Relaxed surfaces of SnV2O7 (Pa-3)

Miller indices refer to the conventional cell with roughly a = 8.8 Å. A slab's termination, or an adsorbate's site, needn't be the most stable one. Unless it was free, the lattice is the bulk crystal's, which may come from another functional.

A (100) slab (28 O, 4 Sn and 8 V atoms), relaxed in r2SCAN with the first 16 atoms held:
40
Lattice="8.7705 0 0 0 8.7705 0 0 0 24.188" pbc="T T F"
O 6.149 3.537 9.192
O 7.007 7.922 9.192
O 8.23 1.764 9.501
O 4.925 6.149 9.501
V 7.752 3.367 9.67
V 5.403 7.752 9.67
O 3.537 3.845 10.416
O 0.848 8.23 10.416
O 7.922 3.845 11.274
O 5.234 8.23 11.274
V 3.367 3.367 12.019
V 1.018 7.752 12.019
O 3.845 1.764 12.189
O 0.54 6.149 12.189
O 1.764 3.537 12.497
O 2.621 7.922 12.497
O 3.583 0.529 6.161
O 0.802 4.916 6.16
V 3.365 1.074 7.618
V 1.021 5.46 7.619
O 3.971 2.722 7.667
O 0.414 7.109 7.667
O 1.673 0.939 8.038
O 2.712 5.323 8.039
O 4.385 0.012 8.722
O 0.001 4.396 8.722
Sn 4.316 4.362 8.718
Sn 0.069 8.747 8.718
O -0.001 0.011 12.968
O 4.386 4.395 12.968
Sn 8.701 4.362 12.972
Sn 4.455 8.747 12.972
O 6.058 0.938 13.653
O 7.097 5.323 13.651
O 8.357 2.722 14.023
O 4.798 7.108 14.023
V 7.75 1.074 14.072
V 5.406 5.46 14.072
O 7.97 0.529 15.53
O 5.187 4.915 15.53
